Relaxed structures: I-42d MgSiAs2(110) on Cmc21 ZrGeTe4(010)

2 cells of MgSiAs2(110) on 2 of ZrGeTe4(010), with [1-10] along [100]; the film is strained by +4.0% and −4.2% in the plane and −0.5% along its normal. The learned potential PET-MAD placed the film on the substrate, for up to three pairs of terminations. DFT then relaxed up to 6 Å on each side of the interface, with the rest of the substrate held and the rest of the film rigid, and the same atoms of each slab alone.

The interface (44 As, 12 Ge, 22 Mg, 22 Si, 48 Te and 12 Zr atoms), relaxed in r2SCAN+rVV10:
160
Lattice="7.9903 0 0 0 11.0912 0 0 0 60.48" pbc="T T F"
Te 0.006 10.726 7.015
Te 4.001 10.726 7.015
Te 0.002 2.08 8.252
Te 3.998 2.08 8.252
Te 1.993 8.044 8.609
Te 5.988 8.044 8.609
Zr 1.999 0.023 9.135
Zr 5.994 0.023 9.135
Te 1.996 4.697 10.255
Te 5.991 4.697 10.255
Ge 3.994 7.691 10.37
Ge 7.989 7.691 10.37
Ge 1.997 2.131 11.054
Ge 5.992 2.131 11.054
Te 0.003 10.258 11.173
Te 3.998 10.258 11.173
Zr 0 5.552 12.28
Zr 3.995 5.552 12.28
Te 0 2.52 12.798
Te 3.995 2.52 12.798
Te 1.998 7.613 13.13
Te 5.993 7.613 13.13
Te 1.998 5.219 14.464
Te 5.993 5.219 14.464
Te 1.998 10.764 15.057
Te 5.993 10.764 15.057
Te 1.998 2.068 16.39
Te 5.993 2.068 16.39
Te 0 8.065 16.722
Te 3.995 8.065 16.722
Zr 0 0.006 17.24
Zr 3.995 0.006 17.24
Te 0 4.695 18.374
Te 3.995 4.695 18.374
Ge 1.998 7.665 18.473
Ge 5.993 7.665 18.473
Ge 0 2.119 19.175
Ge 3.995 2.119 19.175
Te 1.998 10.241 19.274
Te 5.993 10.241 19.274
Zr 1.998 5.552 20.408
Zr 5.993 5.552 20.408
Te 1.998 2.52 20.926
Te 5.993 2.52 20.926
Te 0 7.613 21.258
Te 3.995 7.613 21.258
Te 0 5.219 22.591
Te 3.995 5.219 22.591
Te 0 10.764 23.184
Te 3.995 10.764 23.184
Te 0 2.068 24.517
Te 3.995 2.068 24.517
Te 1.998 8.065 24.85
Te 5.993 8.065 24.85
Zr 2.009 11.087 25.356
Zr 5.992 11.088 25.362
Te 2.076 4.679 26.605
Te 6.005 4.668 26.595
Ge 4.008 7.66 26.61
Ge 7.984 7.662 26.601
Ge 2.023 2.087 27.329
Ge 6.053 2.087 27.366
Te 0.002 10.25 27.363
Te 4.001 10.244 27.368
Zr 0.013 5.578 28.575
Zr 4.044 5.609 28.642
Te 0.081 2.503 29.111
Te 1.958 7.738 29.087
Te 4.032 2.457 29.178
Te 5.977 7.734 29.154
Te 6.16 5.318 30.838
Te 2.072 5.375 30.855
As 2.87 9.49 31.95
Mg 4.337 0.963 31.956
Mg 0.806 7.8 32.16
As 6.208 2.966 32.317
As 6.559 9.341 32.339
As 2.427 3.222 32.567
Si 4.552 8.217 32.7
Si 0.292 2.297 32.858
As 4.47 6.3 34.115
As 0.571 0.572 34.328
Mg 6.549 4.753 34.289
Si 2.58 4.87 34.366
As 0.685 6.294 34.408
Mg 2.701 10.175 34.474
Si 6.612 10.348 34.469
As 4.726 0.642 34.608
As 2.757 3.517 36.303
As 6.702 8.945 36.355
Mg 0.64 2.057 36.507
Si 4.611 2.066 36.468
Si 0.576 7.539 36.451
Mg 4.596 7.476 36.454
As 6.48 3.496 36.595
As 2.468 8.914 36.673
As 4.476 0.671 38.397
As 0.481 6.216 38.397
Mg 2.6 4.769 38.548
Mg 6.596 10.314 38.548
Si 6.599 4.808 38.551
Si 2.604 10.354 38.551
As 0.73 0.667 38.705
As 4.725 6.212 38.705
As 6.723 3.439 40.47
As 2.728 8.985 40.47
Si 0.606 2.034 40.627
Mg 4.598 2 40.627
Mg 0.602 7.545 40.627
Si 4.601 7.579 40.627
As 2.475 3.444 40.78
As 6.471 8.989 40.78
As 0.481 0.671 42.549
As 4.476 6.216 42.549
Si 2.604 4.808 42.703
Mg 6.596 4.769 42.701
Mg 2.6 10.314 42.701
Si 6.599 10.354 42.703
As 4.725 0.667 42.857
As 0.73 6.212 42.857
As 2.728 3.439 44.623
As 6.723 8.985 44.623
Mg 0.602 2 44.78
Si 4.601 2.034 44.779
Mg 4.598 7.545 44.78
Si 0.606 7.579 44.779
As 6.471 3.444 44.933
As 2.475 8.989 44.933
As 4.476 0.671 46.702
As 0.481 6.216 46.702
Mg 2.6 4.769 46.853
Si 6.599 4.808 46.855
Mg 6.596 10.314 46.853
Si 2.604 10.354 46.855
As 0.73 0.667 47.009
As 4.725 6.212 47.009
As 6.724 3.446 48.797
As 2.729 8.991 48.797
Mg 4.584 1.993 48.926
Si 0.623 2.053 48.908
Mg 0.589 7.538 48.926
Si 4.619 7.599 48.908
As 2.484 3.474 49.086
As 6.479 9.02 49.086
As 0.517 0.643 50.789
As 4.512 6.189 50.789
Si 2.597 4.849 51.028
Si 6.592 10.395 51.028
Mg 6.591 4.702 51.117
Mg 2.596 10.247 51.117
As 4.678 0.682 51.201
As 0.683 6.228 51.201
Si 4.815 2.528 52.616
Si 0.82 8.073 52.616
Mg 0.634 2.316 52.721
Mg 4.629 7.861 52.721
As 2.839 3.68 53.067
As 6.834 9.225 53.067
As 6.546 3.561 53.525
As 2.551 9.106 53.525

The strained slab of I-42d MgSiAs2(110) alone (44 As, 22 Mg and 22 Si atoms), relaxed in r2SCAN+rVV10:
88
Lattice="7.9903 0 0 0 11.0912 0 0 0 35.84" pbc="T T F"
As 6.696 3.626 7.089
As 2.701 9.171 7.089
As 2.396 3.746 7.548
As 6.391 9.291 7.548
Mg 4.6 2.362 7.875
Mg 0.605 7.907 7.875
Si 0.425 2.571 8.007
Si 4.42 8.117 8.008
As 0.571 0.718 9.408
As 4.566 6.263 9.408
Mg 6.669 4.739 9.503
Mg 2.674 10.285 9.503
Si 2.644 4.892 9.589
Si 6.639 10.438 9.59
As 4.735 0.706 9.823
As 0.739 6.251 9.824
As 2.758 3.525 11.531
As 6.754 9.071 11.531
Mg 0.658 2.037 11.69
Si 4.62 2.104 11.715
Mg 4.653 7.582 11.69
Si 0.624 7.65 11.716
As 6.508 3.501 11.821
As 2.513 9.047 11.821
As 4.508 0.721 13.615
As 0.513 6.267 13.615
Mg 2.633 4.819 13.767
Si 6.631 4.859 13.769
Si 2.636 10.404 13.769
Mg 6.628 10.365 13.767
As 0.762 0.717 13.923
As 4.757 6.263 13.923
As 6.755 3.49 15.688
As 2.76 9.036 15.688
Si 0.638 2.084 15.845
Mg 4.63 2.05 15.846
Mg 0.635 7.596 15.846
Si 4.633 7.63 15.845
As 2.508 3.495 15.999
As 6.503 9.04 15.999
As 0.513 0.721 17.767
As 4.508 6.267 17.767
Mg 6.628 4.819 17.919
Si 2.636 4.859 17.921
Mg 2.633 10.365 17.919
Si 6.631 10.404 17.921
As 4.757 0.717 18.075
As 0.762 6.263 18.075
As 2.76 3.49 19.841
As 6.755 9.036 19.841
Mg 0.635 2.05 19.998
Si 4.633 2.084 19.997
Si 0.638 7.63 19.997
Mg 4.63 7.596 19.998
As 6.503 3.495 20.151
As 2.508 9.04 20.151
As 4.508 0.721 21.92
As 0.513 6.267 21.92
Mg 2.633 4.819 22.071
Si 6.631 4.859 22.074
Si 2.636 10.404 22.074
Mg 6.628 10.365 22.071
As 0.762 0.717 22.227
As 4.757 6.263 22.227
As 6.756 3.496 24.015
As 2.761 9.042 24.015
Mg 4.616 2.043 24.144
Si 0.656 2.104 24.126
Mg 0.621 7.589 24.144
Si 4.651 7.649 24.126
As 2.517 3.525 24.305
As 6.512 9.07 24.305
As 0.549 0.694 26.007
As 4.545 6.239 26.007
Si 2.629 4.9 26.246
Si 6.624 10.446 26.246
Mg 6.624 4.752 26.335
Mg 2.628 10.298 26.335
As 4.71 0.733 26.419
As 0.715 6.278 26.419
Si 4.847 2.578 27.834
Si 0.852 8.124 27.834
Mg 0.666 2.366 27.939
Mg 4.661 7.912 27.939
As 2.871 3.73 28.285
As 6.866 9.276 28.285
As 6.578 3.611 28.743
As 2.583 9.157 28.743
